Relaxed structures: Immm Na2PtO2(011) on I4/mmm Dy2O2Te(101)

5 cells of Na2PtO2(011) on 3 of Dy2O2Te(101), with [31-1] along [1-1-1]; the film is strained by −3.4% and −3.7% in the plane and +4.0% along its normal. The learned potential PET-MAD placed the film on the substrate, for up to three pairs of terminations. DFT then relaxed up to 6 Å on each side of the interface, with the rest of the substrate held and the rest of the film rigid, and the same atoms of each slab alone.

The interface (36 Dy, 50 Na, 86 O, 25 Pt and 18 Te atoms), relaxed in r2SCAN+rVV10:
215
Lattice="1.9493 6.4844 0 -11.6956 0 0 0 0 56" pbc="T T F"
Dy -7.796 1.57 6.992
Dy -3.898 1.57 6.992
Dy 0.001 1.57 6.992
O -9.746 2.534 6.995
O -5.848 2.534 6.995
O -1.949 2.534 6.995
Te -7.799 5.728 7.969
Te -3.901 5.728 7.969
Te -0.002 5.728 7.969
O -7.797 2.271 8.968
O -3.898 2.271 8.968
O 0 2.271 8.968
Dy -9.746 3.317 9.161
Dy -5.848 3.317 9.161
Dy -1.95 3.317 9.161
Dy -7.797 0.646 10.509
Dy -3.898 0.646 10.509
Dy 0 0.646 10.509
O -9.746 1.734 10.781
O -5.847 1.734 10.781
O -1.949 1.734 10.781
Te -7.797 4.688 11.716
Te -3.898 4.688 11.716
Te 0 4.688 11.716
O -7.797 1.153 12.646
O -3.898 1.153 12.646
O 0 1.153 12.646
Dy -9.746 2.188 12.972
Dy -5.848 2.188 12.972
Dy -1.949 2.188 12.972
Dy -9.746 6.016 14.179
Dy -5.848 6.016 14.179
Dy -1.949 6.016 14.179
O -9.746 0.567 14.505
O -5.848 0.567 14.505
O -1.949 0.567 14.505
Te -7.797 3.516 15.434
Te -3.898 3.516 15.434
Te 0 3.516 15.434
O -9.746 6.465 16.364
O -5.848 6.465 16.364
O -1.949 6.465 16.364
Dy -9.746 1.016 16.69
Dy -5.848 1.016 16.69
Dy -1.949 1.016 16.69
Dy -9.746 4.844 17.897
Dy -5.848 4.844 17.897
Dy -1.949 4.844 17.897
O -7.797 5.879 18.223
O -3.898 5.879 18.223
O 0 5.879 18.223
Te -7.797 2.344 19.153
Te -3.898 2.344 19.153
Te 0 2.344 19.153
O -9.746 5.293 20.082
O -5.848 5.293 20.082
O -1.949 5.293 20.082
Dy -7.797 6.328 20.408
Dy -3.899 6.328 20.408
Dy 0 6.328 20.408
Dy -9.746 3.672 21.615
Dy -5.848 3.672 21.615
Dy -1.949 3.672 21.615
O -7.797 4.707 21.941
O -3.898 4.707 21.941
O 0 4.707 21.941
Te -0.023 1.199 22.79
Te -7.802 1.143 22.895
Te -3.909 1.188 22.941
O -9.738 4.106 23.764
O -5.844 4.094 23.844
O -1.965 4.185 23.79
Dy -3.916 5.206 24.098
Dy 0.018 5.235 24.073
Dy -7.805 5.059 24.191
Dy -9.83 2.42 25.209
Dy -1.918 2.623 25.356
Dy -5.798 2.543 25.472
O 0.015 3.61 25.53
O -7.849 3.379 25.74
O -3.874 3.617 25.669
Te -9.742 6.474 26.346
Te -7.779 0.012 26.691
Te -3.884 0.11 26.7
O -10.026 2.708 27.394
O -1.813 3.346 27.558
O -5.765 3.118 27.706
Dy 0.233 4.202 27.651
Dy -3.807 4.252 27.751
Dy -7.977 2.794 27.958
Na -1.669 1.346 28.357
Na -10.127 0.657 29.074
Na -4.926 1.693 29.395
Na -6.257 4.631 29.542
Na -1.409 5.673 29.678
O 0.809 5.136 29.786
O -9.133 2.549 29.951
O -4.159 3.924 30.024
O -7.707 0.064 30.296
O -2.809 1.227 30.262
Pt -9.055 4.489 30.562
Pt -0.994 0.484 30.825
Pt -7.461 1.928 30.883
Pt -2.493 3.116 30.91
Pt -3.987 5.792 30.888
O -8.899 6.334 31.33
O -7.33 3.894 31.447
O -2.232 5.023 31.589
O -5.749 1.166 31.656
O -0.829 2.289 31.682
Na -10.3 1.983 31.943
Na -0.1 4.452 32.044
Na -5.168 3.317 32.15
Na -6.809 5.953 32.201
Na -3.616 0.679 32.288
Na -7.827 3.475 33.704
Na -9.408 6.095 33.678
Na -6.264 0.883 33.801
Na -1.195 2.19 33.831
Na -2.75 4.758 33.756
O -10.733 1.711 34.323
O -4.156 0.388 34.437
O -5.697 3.001 34.379
O -0.609 4.305 34.356
O -7.271 5.585 34.392
Pt -8.989 1.003 35.079
Pt -3.921 2.3 35.079
Pt -10.548 3.596 35.079
Pt -5.48 4.893 35.079
Pt -0.412 6.19 35.079
O -7.224 0.291 35.779
O -2.156 1.588 35.779
O -8.783 2.885 35.779
O -3.715 4.182 35.779
O 1.353 5.479 35.779
Na -0.067 1.084 36.437
Na -6.695 2.381 36.437
Na -1.627 3.677 36.437
Na -8.254 4.974 36.437
Na -3.186 6.271 36.437
Na -2.779 1.23 37.972
Na -9.406 2.527 37.972
Na -4.338 3.824 37.972
Na 0.73 5.121 37.972
Na -5.898 6.418 37.972
O -0.693 0.723 38.626
O -7.321 2.02 38.626
O -2.253 3.317 38.626
O -8.88 4.614 38.626
O -3.812 5.911 38.626
Pt -10.624 0.013 39.324
Pt -5.556 1.31 39.324
Pt -0.488 2.607 39.324
Pt -7.115 3.904 39.324
Pt -2.047 5.201 39.324
O -3.791 0.599 40.023
O -10.419 1.896 40.023
O -5.351 3.192 40.023
O -0.283 4.489 40.023
O -6.91 5.786 40.023
Na -1.703 0.095 40.681
Na -8.33 1.391 40.681
Na -3.262 2.688 40.681
Na -9.89 3.985 40.681
Na -4.822 5.282 40.681
Na -4.414 0.241 42.217
Na -11.042 1.538 42.217
Na -5.974 2.835 42.217
Na -0.906 4.132 42.217
Na -7.533 5.429 42.217
O -8.956 1.031 42.871
O -3.888 2.328 42.871
O -10.515 3.625 42.871
O -5.447 4.922 42.871
O -0.379 6.219 42.871
Pt -7.191 0.321 43.569
Pt -2.123 1.618 43.569
Pt -8.751 2.915 43.569
Pt -3.683 4.212 43.569
Pt 1.386 5.509 43.569
O -0.358 0.906 44.269
O -6.986 2.203 44.269
O -1.918 3.5 44.269
O -8.545 4.797 44.269
O -3.477 6.094 44.269
Na -9.914 0.431 44.9
Na -4.846 1.728 44.9
Na 0.222 3.025 44.9
Na -6.406 4.322 44.9
Na -1.337 5.618 44.9
Na -0.842 0.621 46.464
Na -7.47 1.918 46.464
Na -2.402 3.215 46.464
Na -9.029 4.512 46.464
Na -3.961 5.809 46.464
O -10.4 0.145 47.102
O -5.332 1.442 47.102
O -0.264 2.739 47.102
O -6.892 4.036 47.102
O -1.824 5.332 47.102
Pt -3.56 0.743 47.813
Pt -10.187 2.039 47.813
Pt -5.119 3.336 47.813
Pt -0.051 4.633 47.813
Pt -6.678 5.93 47.813
O -1.8 0.035 48.537
O -8.428 1.331 48.537
O -3.359 2.628 48.537
O -9.987 3.925 48.537
O -4.919 5.222 48.537
Na -6.324 0.833 49.073
Na -1.256 2.13 49.073
Na -7.883 3.427 49.073
Na -2.815 4.724 49.073
Na -9.443 6.021 49.073

The strained slab of Immm Na2PtO2(011) alone (50 Na, 50 O and 25 Pt atoms), relaxed in r2SCAN+rVV10:
125
Lattice="1.9493 6.4844 0 -11.6956 0 0 0 0 33.6" pbc="T T F"
Na -9.848 0.522 7.043
Na -4.779 1.819 7.044
Na 0.289 3.116 7.044
Na -6.339 4.413 7.043
Na -1.271 5.71 7.043
O -7.754 0.018 7.569
O -2.686 1.315 7.569
O -9.313 2.612 7.569
O -4.245 3.909 7.569
O 0.823 5.206 7.569
Pt -0.915 0.614 8.272
Pt -7.543 1.911 8.272
Pt -2.475 3.208 8.273
Pt -9.102 4.505 8.272
Pt -4.034 5.802 8.272
O -5.773 1.21 8.999
O -0.705 2.506 8.999
O -7.332 3.803 8.998
O -2.264 5.1 8.998
O -8.892 6.397 8.998
Na -3.633 0.733 9.661
Na -10.26 2.03 9.661
Na -5.193 3.327 9.661
Na -0.124 4.624 9.661
Na -6.752 5.92 9.661
Na -6.272 0.905 11.204
Na -1.204 2.202 11.204
Na -7.832 3.499 11.204
Na -2.763 4.796 11.204
Na -9.391 6.093 11.204
O -4.149 0.42 11.864
O -10.776 1.716 11.864
O -5.708 3.013 11.864
O -0.64 4.31 11.864
O -7.267 5.607 11.864
Pt -8.993 1.024 12.546
Pt -3.926 2.321 12.546
Pt -10.553 3.618 12.546
Pt -5.485 4.915 12.546
Pt -0.417 6.212 12.546
O -7.229 0.312 13.246
O -2.161 1.609 13.246
O -8.788 2.906 13.246
O -3.72 4.203 13.246
O 1.348 5.5 13.246
Na -0.072 1.105 13.904
Na -6.7 2.402 13.904
Na -1.632 3.699 13.904
Na -8.259 4.996 13.904
Na -3.191 6.292 13.904
Na -2.784 1.252 15.439
Na -9.411 2.548 15.439
Na -4.343 3.845 15.439
Na 0.725 5.142 15.439
Na -5.903 6.439 15.439
O -0.698 0.745 16.093
O -7.326 2.042 16.093
O -2.258 3.338 16.093
O -8.885 4.635 16.093
O -3.817 5.932 16.093
Pt -10.629 0.035 16.791
Pt -5.561 1.332 16.791
Pt -0.493 2.629 16.791
Pt -7.12 3.925 16.791
Pt -2.052 5.222 16.791
O -3.796 0.62 17.491
O -10.424 1.917 17.491
O -5.356 3.214 17.491
O -0.288 4.511 17.491
O -6.915 5.808 17.491
Na -1.708 0.116 18.148
Na -8.335 1.413 18.148
Na -3.267 2.71 18.148
Na -9.895 4.006 18.148
Na -4.827 5.303 18.148
Na -4.419 0.262 19.684
Na -11.047 1.559 19.684
Na -5.979 2.856 19.684
Na -0.911 4.153 19.684
Na -7.538 5.45 19.684
O -8.961 1.052 20.338
O -3.893 2.349 20.338
O -10.521 3.646 20.338
O -5.452 4.943 20.338
O -0.384 6.24 20.338
Pt -7.196 0.343 21.036
Pt -2.128 1.639 21.036
Pt -8.756 2.936 21.036
Pt -3.688 4.233 21.036
Pt 1.381 5.53 21.036
O -0.364 0.928 21.735
O -6.991 2.225 21.735
O -1.923 3.522 21.735
O -8.55 4.819 21.735
O -3.482 6.115 21.735
Na -9.919 0.452 22.367
Na -4.851 1.749 22.367
Na 0.217 3.046 22.367
Na -6.411 4.343 22.367
Na -1.342 5.64 22.367
Na -0.847 0.642 23.931
Na -7.475 1.939 23.931
Na -2.407 3.236 23.931
Na -9.034 4.533 23.931
Na -3.966 5.83 23.931
O -10.405 0.166 24.569
O -5.337 1.463 24.569
O -0.269 2.76 24.569
O -6.897 4.057 24.569
O -1.829 5.354 24.569
Pt -3.565 0.764 25.28
Pt -10.192 2.061 25.28
Pt -5.124 3.358 25.28
Pt -0.056 4.655 25.28
Pt -6.683 5.952 25.28
O -1.805 0.056 26.004
O -8.432 1.353 26.004
O -3.364 2.65 26.004
O -9.992 3.946 26.004
O -4.924 5.243 26.004
Na -6.329 0.855 26.54
Na -1.261 2.151 26.54
Na -7.888 3.448 26.54
Na -2.82 4.745 26.54
Na -9.448 6.042 26.54
